Relaxed surfaces of Ho2V2O7 (Fd-3m)

Miller indices refer to the conventional cell with roughly a = 9.9 Å. A slab's termination, or an adsorbate's site, needn't be the most stable one. Unless it was free, the lattice is the bulk crystal's, which may come from another functional.

A (111) slab (16 Ho, 56 O and 16 V atoms, net moment 16 μB), relaxed in r2SCAN with the first 38 atoms held:
88
Lattice="7.0406 0 0 0 12.1946 0 0 0 25.4" pbc="T T F"
O 3.52 2.392 11.053
O 2.072 4.901 11.053
O 4.969 4.901 11.053
O 0 8.489 11.053
O 1.449 10.999 11.053
O 5.592 10.999 11.053
V 0 0 11.517
Ho 3.52 0 11.517
V 1.76 3.049 11.517
V 5.28 3.049 11.517
Ho 0 6.097 11.517
V 3.52 6.097 11.517
V 1.76 9.146 11.517
V 5.28 9.146 11.517
O 1.449 1.196 11.981
O 5.592 1.196 11.981
O 0 3.705 11.981
O 2.072 7.293 11.981
O 4.969 7.293 11.981
O 3.52 9.803 11.981
O 2.072 3.228 13.419
O 4.969 3.228 13.419
O 3.52 5.738 13.419
O 1.449 9.326 13.419
O 5.592 9.326 13.419
O 0 11.835 13.419
O 3.52 0 13.673
O 0 6.097 13.673
Ho 1.76 1.016 14.391
Ho 5.28 1.016 14.391
Ho 0 4.065 14.391
V 3.52 4.065 14.391
Ho 1.76 7.114 14.391
Ho 5.28 7.114 14.391
V 0 10.162 14.391
Ho 3.52 10.162 14.391
O 0 2.032 15.11
O 3.52 8.13 15.11
O 1.421 1.216 7.758
O 5.626 1.211 7.762
O 7.039 3.671 7.759
O 2.106 7.307 7.762
O 4.942 7.315 7.759
O 3.517 9.767 7.759
O 3.521 4.065 7.96
O 0.001 10.162 7.96
V 0.003 2.033 8.361
V 3.523 8.13 8.362
Ho 3.501 2.101 8.776
Ho 5.232 5.029 8.776
Ho 1.831 5.065 8.775
Ho 7.021 8.198 8.776
Ho 1.712 11.126 8.776
Ho 5.351 11.163 8.776
O 3.521 0 9.365
O 0.001 6.097 9.366
O 0.004 0.379 9.718
O 1.431 2.858 9.716
O 5.61 2.859 9.719
O 3.525 6.477 9.719
O 2.089 8.955 9.719
O 4.951 8.958 9.717
O 5.558 11.012 15.324
O 3.492 2.289 15.374
O 5.077 4.892 15.426
O 1.927 4.961 15.416
O 0.006 8.495 15.38
O 1.476 11.084 15.377
O 3.537 10.414 16.769
O 4.951 0.756 16.937
O 5.485 7.067 16.916
O 1.5 7.085 16.978
V 5.361 11.12 17.11
V 3.518 2.16 17.199
V 1.777 5.089 17.239
V 5.19 5.105 17.248
V 7.018 8.25 17.17
V 1.721 11.096 17.184
O 2.224 0.718 17.312
Ho 3.517 8.202 17.299
Ho 7.037 1.842 17.372
O 7.012 4.816 17.507
O 1.978 3.176 17.599
O 4.938 3.13 17.745
O 0.001 11.84 17.666
O 3.472 5.621 17.845
O 1.425 9.485 17.897
O 5.64 9.464 17.878

A (110) slab (12 Ho, 42 O and 12 V atoms, net moment 12 μB), relaxed in r2SCAN:
66
Lattice="7.0406 0 0 0 9.9569 0 0 0 26.5237" pbc="T T F"
O 0.262 3.562 7.702
O 3.259 3.562 7.702
Ho 5.28 2.23 8.122
V 1.76 2.718 8.088
O 0.308 1.098 8.351
O 3.213 1.098 8.351
O 1.76 6.161 9.635
O 5.28 3.616 9.681
O 5.28 6.478 9.682
O 5.28 0.821 9.799
O 1.76 3.293 9.81
Ho 0.036 4.938 9.832
Ho 3.484 4.938 9.832
O 1.76 9.342 9.833
V 0.103 0.246 9.897
V 3.417 0.246 9.897
O 3.869 8.722 11.015
O 6.692 8.722 11.015
V 5.28 7.377 11.199
Ho 1.76 7.569 11.242
O 0.28 1.303 11.295
O 3.24 1.303 11.295
V 1.76 2.619 11.646
Ho 5.28 2.566 11.591
O 0.262 3.793 11.802
O 3.258 3.793 11.802
O 3.791 6.294 11.769
O 6.77 6.294 11.769
O 5.28 1.198 13.262
O 1.76 1.761 13.262
O 5.28 4.247 13.262
V 0.003 5.12 13.262
V 3.517 5.12 13.262
O 1.76 5.614 13.262
O 5.28 8.265 13.262
O 1.76 8.606 13.262
Ho 3.63 9.724 13.262
Ho 6.93 9.724 13.262
O 0.262 3.793 14.721
O 3.258 3.793 14.721
O 3.791 6.294 14.755
O 6.77 6.294 14.755
V 1.76 2.619 14.877
Ho 5.28 2.566 14.933
O 0.28 1.303 15.228
O 3.24 1.303 15.228
V 5.28 7.377 15.325
Ho 1.76 7.569 15.281
O 3.869 8.722 15.509
O 6.692 8.722 15.509
V 0.103 0.246 16.627
V 3.417 0.246 16.627
O 5.28 0.821 16.725
O 1.76 3.293 16.714
Ho 0.036 4.938 16.692
Ho 3.484 4.938 16.692
O 1.76 9.342 16.69
O 5.28 3.616 16.842
O 5.28 6.478 16.842
O 1.76 6.161 16.889
O 0.308 1.098 18.173
O 3.213 1.098 18.173
Ho 5.28 2.23 18.401
V 1.76 2.718 18.436
O 0.262 3.562 18.822
O 3.259 3.562 18.822

A (331) slab (20 Ho, 70 O and 20 V atoms, net moment 20 μB), relaxed in r2SCAN with the first 43 atoms held:
110
Lattice="7.0406 0 0 3.5203 15.3445 0 0 0 27.1655" pbc="T T F"
V 3.52 5.653 11.483
V 7.041 5.653 11.483
Ho 5.28 13.326 11.483
V 8.801 13.326 11.483
O 5.28 4.871 11.667
O 3.209 12.186 12.072
O 7.352 12.186 12.072
O 1.76 2.448 12.239
O 5.28 2.019 12.34
Ho 3.52 0.808 12.625
Ho 7.041 0.808 12.625
O 3.832 7.197 12.607
O 6.729 7.197 12.607
V 5.28 8.48 12.625
Ho 8.801 8.48 12.625
O 3.832 9.763 12.643
O 6.729 9.763 12.643
O 5.28 14.941 12.911
O 8.801 14.512 13.012
O 3.209 4.774 13.179
O 7.352 4.774 13.179
O 5.28 12.089 13.583
V 1.76 3.634 13.767
Ho 5.28 3.634 13.767
V 3.52 11.307 13.767
V 7.041 11.307 13.767
O 8.801 10.524 13.952
O 3.209 2.494 14.356
O 7.352 2.494 14.356
O 5.28 8.101 14.523
O 1.76 7.672 14.624
O 3.832 0.071 14.927
O 6.729 0.071 14.927
Ho 3.52 6.461 14.909
Ho 7.041 6.461 14.909
O 3.209 12.85 14.892
O 7.352 12.85 14.892
Ho 5.28 14.133 14.909
V 8.801 14.133 14.909
O 5.28 5.249 15.195
O 1.76 4.821 15.296
O 3.832 10.427 15.463
O 6.729 10.427 15.463
O 1.76 6.124 7.785
O 5.28 6.593 7.784
O 5.28 3.744 8.314
Ho 3.566 5.06 8.302
Ho 6.995 5.06 8.302
O 1.76 3.304 8.438
O 3.858 8.878 8.644
O 6.702 8.878 8.644
O 5.28 0.117 8.771
O 5.28 15.033 8.907
V 5.28 7.941 8.963
V 3.525 0.05 9.328
V 7.036 0.05 9.328
Ho 1.76 7.633 9.309
O 3.822 6.599 9.875
O 6.739 6.599 9.875
O 5.28 11.757 10.029
V 1.76 2.905 10.1
O 8.801 12.259 10.053
O 3.337 1.627 10.207
O 7.224 1.627 10.207
Ho 5.28 2.977 10.317
O 3.217 4.148 10.361
O 7.344 4.148 10.361
Ho 3.578 10.553 10.467
Ho 6.983 10.553 10.467
O 8.801 9.345 10.637
O 5.28 8.87 10.758
O 3.351 14.496 10.907
O 7.21 14.496 10.907
O 1.76 6.456 11.331
O 5.28 2.476 15.873
V 5.28 9.375 15.923
Ho 8.801 9.367 15.994
V 3.586 1.588 16.094
V 6.975 1.588 16.094
O 1.76 0.84 16.234
O 3.846 8.169 16.565
O 6.715 8.169 16.565
O 8.801 13.587 16.858
V 1.76 4.315 17.038
O 5.28 13.419 17.015
O 3.201 3.263 17.206
O 7.36 3.263 17.206
Ho 5.28 4.425 17.222
O 3.13 5.736 17.321
O 7.431 5.736 17.321
Ho 3.529 12.143 17.478
Ho 7.032 12.143 17.478
O 3.923 0.73 17.631
O 6.638 0.73 17.631
O 5.28 10.564 17.56
O 8.801 10.833 17.637
O 8.801 8.058 18.01
V 3.63 7.32 18.143
V 6.931 7.32 18.143
Ho 5.28 15.187 18.15
V 8.801 14.682 18.302
O 5.28 6.417 18.368
O 3.273 13.954 18.924
O 7.287 13.954 18.924
V 5.28 10.088 19.34
Ho 8.801 9.657 19.421
O 3.828 8.474 19.494
O 6.733 8.474 19.494
O 3.784 11.005 19.581
O 6.777 11.005 19.581
